Relaxed crystal structures

LiSi2BO6 (C2), relaxed in r2SCAN:
{"group": "C2", "cell": {"a": 8.184, "b": 4.931, "c": 5.248, "beta": 90.71}, "sites": [["B", "2a", 0, 0.46, 0], ["Li", "2a", 0, 0.9627, 0], ["Si", "4c", 0.2629, 0.2321, 0.325], ["O", "4c", 0.1239, 0.274, 0.1073], ["O", "4c", 0.068, 0.6432, 0.8069], ["O", "4c", 0.3018, 0.5118, 0.4729]]}

Be2SiO4 (P21/c), relaxed in r2SCAN:
{"group": "P2_1/a", "cell": {"a": 7.462, "b": 4.703, "c": 7.34, "beta": 105.45}, "sites": [["Si", "4e", 0.3403, 0.0822, 0.2531], ["Be", "4e", 0.2266, 0.587, 0.3802], ["Be", "4e", 0.4675, 0.5935, 0.1326], ["O", "4e", 0.5176, 0.9109, 0.2185], ["O", "4e", 0.1543, 1.0354, 0.0828], ["O", "4e", 0.2896, 0.9219, 0.4323], ["O", "4e", 0.3769, 0.4215, 0.2856]]}

Si2O(BO3)2 (P-3), relaxed in r2SCAN:
{"group": "P-3", "cell": {"a": 4.707, "c": 7.216}, "sites": [["Si", "2c", 0, 0, 0.223], ["B", "2d", "1/3", "2/3", 0.2976], ["O", "1a", 0, 0, 0], ["O", "6g", 0.2825, 0.3548, 0.2958]]}
